Relaxed surfaces of CuIn2AsSe2 (I-4m2)

Miller indices refer to the conventional cell with roughly a = 4.3 Å, c = 17.8 Å. A slab's termination, or an adsorbate's site, needn't be the most stable one. Unless it was free, the lattice is the bulk crystal's, which may come from another functional.

A (001) slab (4 As, 4 Cu, 8 In and 8 Se atoms), relaxed in r2SCAN+rVV10:
24
Lattice="5.9242 0 0 0 5.9242 0 0 0 31.7907" pbc="T T F"
Cu 0 0 8.346
Se 4.336 1.588 8.35
Se 1.588 4.336 8.35
In 2.962 0 9.958
In 0 2.962 9.958
As 1.478 1.478 11.529
As 4.446 4.446 11.529
In 0 0 13.088
In 2.962 2.962 13.08
Se 4.442 1.482 14.671
Se 1.482 4.442 14.671
Cu 2.962 0 15.895
Cu 0 2.962 15.895
Se 1.48 1.48 17.12
Se 4.444 4.444 17.12
In 0 0 18.71
In 2.962 2.962 18.703
As 4.44 1.484 20.261
As 1.484 4.44 20.261
In 2.962 0 21.833
In 0 2.962 21.833
Se 1.374 1.374 23.441
Cu 2.962 2.962 23.445
Se 4.55 4.55 23.441

A (001) slab (2 As, 2 Cu, 4 In and 4 Se atoms), relaxed in r2SCAN+rVV10 with the first 6 atoms held:
12
Lattice="4.189 0 0 0 4.189 0 0 0 30.5689" pbc="T T F"
As 0 2.095 11.533
In 0 0 13.088
Se 2.095 0 14.674
Cu 2.095 2.095 15.895
Se 0 2.095 17.117
In 0 0 18.703
Cu 0 0 7.546
Se 2.095 0 8.259
In 2.095 2.095 9.994
As 2.095 0 20.215
In 2.095 2.095 21.843
Se 0 2.095 23.337
